Relaxed point defects in SiGe3Nb8Te16 (P-1)

Each is one defect in a periodic cell, named by the atoms that it adds and removes. Nearby atoms may have rearranged, and its site needn't be the most stable one. Unless it was free, the lattice is the bulk crystal's, which may come from another functional.

Si in place of one Nb atom (Ge9Nb23Si4Te48, charge -1), loosely relaxed in r2SCAN+rVV10:
84
Lattice="-9.377 -0.0276 6.1884 3.8635 -0.0395 12.3795 -1.7994 15.8503 6.1847" pbc="T T T"
Ge -0.877 3.959 3.061
Nb -1.109 1.355 3.795
Nb -1.108 9.206 3.767
Te -3.275 3.076 4.356
Te 0.397 3.066 5.468
Nb -1.607 13.155 5.532
Nb -1.635 5.217 5.56
Si -1.826 0.014 6.171
Ge -1.828 7.926 6.208
Nb -2.026 2.674 6.856
Nb -2.024 10.642 6.88
Te -4.056 4.873 7.003
Te -4.024 12.858 6.988
Te -4.148 0.841 7.368
Te -4.191 8.86 7.425
Te -0.407 4.885 8.091
Te -7.896 4.918 8.188
Te -0.546 0.84 8.448
Te -8.125 1.015 8.36
Te -8.078 8.832 8.514
Te -0.535 8.851 8.527
Nb -2.563 6.659 8.641
Nb -2.505 14.689 8.584
Ge -2.757 3.939 9.28
Ge -2.742 11.928 9.299
Nb -2.953 1.233 9.941
Nb -2.955 9.191 9.959
Te -4.977 6.999 10.087
Te -4.907 15.034 10.08
Te 2.347 3.027 10.24
Te -5.115 3.007 10.483
Te -5.098 10.98 10.529
Te -1.303 15.014 11.15
Te -8.856 6.998 11.2
Te -1.322 6.991 11.175
Te -8.831 14.928 11.174
Te -1.446 3.013 11.571
Te -8.984 10.941 11.617
Te -1.451 10.962 11.606
Nb -3.475 5.192 11.707
Nb -3.45 13.176 11.729
Ge -3.676 7.89 12.4
Nb -3.861 2.628 12.996
Te -5.879 4.827 13.141
Nb -3.859 10.599 13.062
Te -5.86 12.791 13.178
Te 1.575 4.898 13.273
Te -5.985 0.802 13.529
Te 1.642 1.012 13.524
Te -6.023 8.785 13.647
Te 1.525 8.824 13.617
Te -2.231 4.818 14.227
Te -9.759 12.81 14.27
Te -2.208 12.774 14.26
Te -2.371 0.799 14.592
Te -2.385 8.77 14.725
Nb -4.392 6.563 14.826
Nb -4.356 14.547 14.822
Ge -4.586 3.863 15.455
Ge -4.569 11.827 15.496
Nb -4.777 1.181 16.103
Nb -4.791 9.085 16.18
Te -6.776 6.836 16.331
Te 0.734 6.986 16.302
Te -6.767 14.933 16.302
Te 0.771 14.922 16.284
Te -6.929 10.905 16.702
Te 0.602 10.948 16.719
Te -3.205 6.822 17.389
Te -3.156 14.926 17.389
Te -3.085 3.009 17.604
Te -3.278 10.891 17.791
Nb -5.293 13.107 17.927
Nb -5.352 4.927 18.053
Si -5.474 15.794 18.548
Si -5.537 2.31 18.634
Ge -5.511 7.788 18.606
Nb -5.694 10.565 19.24
Te -7.705 12.744 19.363
Te -4.042 12.729 20.449
Nb -6.22 6.594 21.018
Nb -6.19 14.508 20.992
Ge -6.409 11.818 21.675
Si -7.285 15.717 24.695

Te in place of one Nb atom (Ge9Nb23Si3Te49, charge +1), loosely relaxed in r2SCAN+rVV10:
84
Lattice="-9.377 -0.0276 6.1884 3.8635 -0.0395 12.3795 -1.7994 15.8503 6.1847" pbc="T T T"
Ge -0.879 3.929 3.039
Nb -1.133 1.293 3.815
Nb -1.1 9.189 3.757
Te -3.27 3.068 4.336
Te 0.387 3.053 5.437
Nb -1.633 5.207 5.538
Nb -1.602 13.071 5.508
Si -1.844 -0.005 6.203
Ge -1.821 7.898 6.195
Si -1.794 15.524 6.202
Nb -2.028 2.67 6.843
Nb -2.02 10.583 6.864
Te -4.05 4.866 6.991
Te -4.021 12.77 6.972
Te -4.156 0.847 7.371
Te -4.188 8.822 7.421
Te -0.408 4.87 8.07
Te -7.874 4.961 8.131
Te -0.548 0.842 8.445
Te -8.097 0.809 8.5
Te -8.065 8.846 8.504
Te -0.529 8.816 8.519
Nb -2.56 6.638 8.636
Nb -2.531 14.585 8.636
Ge -2.754 3.932 9.273
Ge -2.742 11.869 9.306
Nb -2.955 1.237 9.939
Nb -2.948 9.175 9.949
Te 2.306 3.136 10.15
Te -4.975 6.988 10.076
Te -4.944 14.982 10.131
Te -5.116 3.011 10.476
Te -5.096 10.97 10.519
Te -8.852 6.973 11.183
Te -1.312 6.98 11.165
Te -8.862 14.963 11.202
Te -1.315 14.973 11.204
Te -1.442 3.01 11.566
Te -8.966 10.894 11.606
Te -1.446 10.958 11.6
Nb -3.467 5.193 11.691
Nb -3.458 13.16 11.748
Ge -3.667 7.895 12.38
Nb -3.861 2.636 12.991
Te -5.874 4.852 13.124
Nb -3.857 10.602 13.053
Te 1.588 4.966 13.199
Te -5.872 12.781 13.187
Te -5.988 0.813 13.523
Te 1.505 0.784 13.626
Te -6.018 8.811 13.614
Te 1.526 8.838 13.604
Te -2.22 4.842 14.211
Te -9.757 12.73 14.253
Te -2.209 12.773 14.271
Te -2.371 0.811 14.592
Te -2.367 8.8 14.695
Nb -4.38 6.608 14.8
Nb -4.363 14.546 14.824
Ge -4.569 3.924 15.422
Ge -4.57 11.848 15.498
Nb -4.766 1.241 16.055
Nb -4.779 9.139 16.149
Te -6.764 6.938 16.282
Te 0.742 6.969 16.283
Te -6.768 14.936 16.308
Te 0.775 14.955 16.321
Te -6.928 10.938 16.707
Te 0.594 10.896 16.699
Te -3.179 6.928 17.343
Te -3.16 14.931 17.389
Te -3.014 3.109 17.559
Te -3.277 10.924 17.794
Nb -5.296 13.125 17.941
Nb -5.327 5.112 17.998
Si -5.473 15.804 18.542
Ge -5.504 7.861 18.593
Te -5.58 2.271 18.681
Nb -5.694 10.59 19.249
Te -7.71 12.767 19.378
Te -4.044 12.756 20.465
Nb -6.208 6.6 20.99
Nb -6.197 14.531 21.006
Ge -6.405 11.802 21.666

Te in place of one Nb atom (Ge9Nb23Si3Te49, charge -1), relaxed in r2SCAN+rVV10:
84
Lattice="-9.377 -0.0276 6.1884 3.8635 -0.0395 12.3795 -1.7994 15.8503 6.1847" pbc="T T T"
Ge -0.866 3.918 3.034
Nb -1.118 1.235 3.803
Nb -1.103 9.194 3.762
Te -3.255 3.028 4.309
Te 0.403 3.013 5.418
Nb -1.623 5.18 5.51
Nb -1.611 13.108 5.545
Si -1.842 -0.02 6.202
Ge -1.822 7.888 6.186
Si -1.811 15.636 6.229
Nb -2.021 2.654 6.83
Nb -2.018 10.577 6.864
Te -4.035 4.853 6.975
Te -4.031 12.762 7.003
Te -4.154 0.842 7.38
Te -4.19 8.823 7.422
Te -0.406 4.859 8.046
Te -7.883 4.993 8.115
Te -8.113 0.7 8.458
Te -0.556 0.838 8.455
Te -0.524 8.813 8.516
Te -8.067 8.857 8.506
Nb -2.552 6.64 8.626
Nb -2.541 14.499 8.701
Ge -2.748 3.93 9.263
Ge -2.74 11.842 9.323
Nb -2.959 1.241 9.951
Nb -2.945 9.165 9.957
Te 2.288 3.157 10.129
Te -4.972 6.987 10.07
Te -4.949 14.944 10.162
Te -5.116 3.018 10.481
Te -5.098 10.958 10.527
Te -8.848 6.977 11.184
Te -1.306 6.977 11.163
Te -1.318 14.933 11.241
Te -8.871 14.954 11.215
Te -1.441 3.012 11.576
Te -8.971 10.911 11.615
Te -1.442 10.942 11.617
Nb -3.464 5.196 11.688
Nb -3.463 13.141 11.779
Si -3.678 -0.035 12.385
Ge -3.666 7.898 12.377
Nb -3.862 2.65 12.999
Te -5.875 4.868 13.124
Nb -3.86 10.598 13.065
Te 1.607 4.985 13.204
Te -5.879 12.776 13.206
Te 1.56 0.687 13.599
Te -5.988 0.826 13.56
Te -6.022 8.826 13.609
Te 1.526 8.848 13.608
Te -2.221 4.855 14.213
Te -9.751 12.717 14.281
Te -2.218 12.766 14.3
Te -2.388 0.822 14.624
Te -2.364 8.813 14.695
Nb -4.381 6.633 14.8
Nb -4.371 14.547 14.842
Ge -4.576 3.934 15.413
Ge -4.579 11.861 15.509
Nb -4.785 1.245 16.114
Nb -4.782 9.161 16.144
Te -6.791 6.983 16.258
Te 0.738 6.965 16.279
Te -6.774 14.947 16.33
Te 0.773 14.945 16.337
Te 0.595 10.916 16.709
Te -6.934 10.956 16.718
Te -3.147 6.976 17.34
Te -3.165 14.941 17.402
Te -2.984 3.126 17.542
Te -3.284 10.941 17.802
Nb -5.302 5.203 17.891
Nb -5.298 13.14 17.956
Ge -5.503 7.89 18.588
Te -5.56 2.557 18.69
Nb -5.696 10.603 19.256
Te -7.711 12.773 19.394
Te -4.05 12.763 20.479
Nb -6.209 6.617 20.994
Nb -6.205 14.537 21.035
Ge -6.412 11.821 21.694
